Relaxed structures: Fm-3m Pd(111) on R3m InSe(0001)

9 cells of Pd(111) on 4 of InSe(0001), with [01-1] along [1-210]; the film is strained by −2.7% and −2.7% in the plane and +2.9% along its normal. The learned potential PET-MAD placed the film on the substrate, for up to three pairs of terminations. DFT then relaxed up to 6 Å on each side of the interface, with the rest of the substrate held and the rest of the film rigid, and the same atoms of each slab alone.

The interface (In24Pd54Se24), relaxed in r2SCAN+rVV10:
102
Lattice="8.044 0 0 -4.022 6.9663 0 0 0 50.4" pbc="T T F"
Se 0.005 0.006 7.193
Se 4.027 0.006 7.193
Se -2.006 3.489 7.193
Se 2.016 3.489 7.193
In 0.005 2.328 8.466
In 4.027 2.328 8.466
In -2.006 5.812 8.466
In 2.016 5.812 8.466
In 0 2.322 11.262
In 4.022 2.322 11.262
In -2.011 5.805 11.262
In 2.011 5.805 11.262
Se 0 0 12.532
Se 4.022 0 12.532
Se -2.011 3.483 12.532
Se 2.011 3.483 12.532
Se 0 2.322 15.636
Se 4.022 2.322 15.636
Se -2.011 5.805 15.636
Se 2.011 5.805 15.636
In 2.011 1.161 16.906
In 6.033 1.161 16.906
In 0 4.644 16.906
In 4.022 4.644 16.906
In 2.011 1.161 19.694
In 6.033 1.161 19.694
In 0 4.644 19.694
In 4.022 4.644 19.694
Se 0 2.322 20.965
Se 4.022 2.322 20.965
Se -2.011 5.805 20.965
Se 2.011 5.805 20.965
Se 2.011 1.161 24.069
Se 6.033 1.161 24.069
Se 0 4.644 24.069
Se 4.022 4.644 24.069
In 4.021 0 25.323
In 8.038 -0.001 25.324
In 2.009 3.488 25.323
In 6.03 3.484 25.346
In 2.054 3.479 28.111
In 0.091 6.89 28.107
In 4.025 6.895 28.112
In -1.97 3.439 28.156
Se 2.06 1.108 29.334
Se 6.077 1.111 29.505
Se 0.049 4.596 29.507
Se 4.059 4.598 29.512
Pd 4.713 1.11 31.737
Pd 0.68 3.428 31.749
Pd -0.655 5.745 31.738
Pd 2.032 1.105 31.774
Pd 7.387 1.113 31.751
Pd 3.37 3.429 31.753
Pd 6.044 3.432 31.83
Pd 4.71 5.75 31.756
Pd 2.024 5.753 31.762
Pd 0.684 1.88 34.064
Pd 3.372 1.883 34.065
Pd 6.052 1.871 34.113
Pd -0.646 4.201 34.113
Pd 2.03 4.201 34.088
Pd 4.707 4.201 34.119
Pd -1.997 6.517 34.065
Pd 0.685 6.524 34.076
Pd 3.368 6.519 34.089
Pd 0.692 0.327 36.378
Pd 3.372 0.325 36.37
Pd 6.052 0.324 36.388
Pd -0.649 2.647 36.399
Pd 2.031 2.646 36.378
Pd 4.709 2.645 36.396
Pd -1.99 4.974 36.396
Pd 0.692 4.971 36.387
Pd 3.371 4.97 36.394
Pd 1.99 1.123 38.689
Pd 4.672 1.123 38.689
Pd 7.353 1.123 38.689
Pd 0.65 3.445 38.689
Pd 3.331 3.445 38.689
Pd 6.012 3.445 38.689
Pd -0.691 5.767 38.689
Pd 1.99 5.767 38.689
Pd 4.672 5.767 38.689
Pd 0.654 1.896 40.98
Pd 3.335 1.896 40.98
Pd 6.016 1.896 40.98
Pd -0.687 4.218 40.98
Pd 1.994 4.218 40.98
Pd 4.676 4.218 40.98
Pd -2.028 6.54 40.98
Pd 0.654 6.54 40.98
Pd 3.335 6.54 40.98
Pd 0.652 0.35 43.298
Pd 3.333 0.35 43.298
Pd 6.015 0.35 43.298
Pd -0.689 2.672 43.298
Pd 1.993 2.672 43.298
Pd 4.674 2.672 43.298
Pd -2.029 4.994 43.298
Pd 0.652 4.994 43.298
Pd 3.333 4.994 43.298

The strained slab of Fm-3m Pd(111) alone (Pd54), relaxed in r2SCAN+rVV10:
54
Lattice="8.044 0 0 -4.022 6.9663 0 0 0 25.6" pbc="T T F"
Pd 2.041 1.09 7.033
Pd 4.722 1.09 7.036
Pd 7.403 1.09 7.036
Pd 0.7 3.412 7.036
Pd 3.381 3.412 7.036
Pd 6.063 3.412 7.038
Pd -0.641 5.734 7.036
Pd 2.041 5.734 7.036
Pd 4.722 5.734 7.036
Pd 0.703 1.86 9.35
Pd 3.384 1.86 9.35
Pd 6.065 1.859 9.352
Pd -0.638 4.182 9.352
Pd 2.043 4.182 9.352
Pd 4.724 4.182 9.352
Pd -1.979 6.504 9.35
Pd 0.703 6.504 9.352
Pd 3.384 6.504 9.351
Pd 0.696 0.315 11.647
Pd 3.377 0.315 11.647
Pd 6.058 0.315 11.648
Pd -0.645 2.637 11.649
Pd 2.036 2.637 11.648
Pd 4.717 2.637 11.649
Pd -1.986 4.96 11.648
Pd 0.696 4.96 11.648
Pd 3.377 4.959 11.648
Pd 2.025 1.098 13.944
Pd 4.706 1.098 13.944
Pd 7.387 1.098 13.944
Pd 0.684 3.42 13.944
Pd 3.365 3.42 13.944
Pd 6.046 3.42 13.944
Pd -0.657 5.742 13.944
Pd 2.025 5.742 13.944
Pd 4.706 5.742 13.944
Pd 0.688 1.871 16.235
Pd 3.369 1.871 16.235
Pd 6.05 1.871 16.235
Pd -0.653 4.193 16.235
Pd 2.028 4.193 16.235
Pd 4.71 4.193 16.235
Pd -1.994 6.515 16.235
Pd 0.688 6.515 16.235
Pd 3.369 6.515 16.235
Pd 0.686 0.325 18.554
Pd 3.368 0.325 18.554
Pd 6.049 0.325 18.554
Pd -0.654 2.647 18.554
Pd 2.027 2.647 18.554
Pd 4.708 2.647 18.554
Pd -1.995 4.97 18.554
Pd 0.686 4.97 18.554
Pd 3.368 4.97 18.554
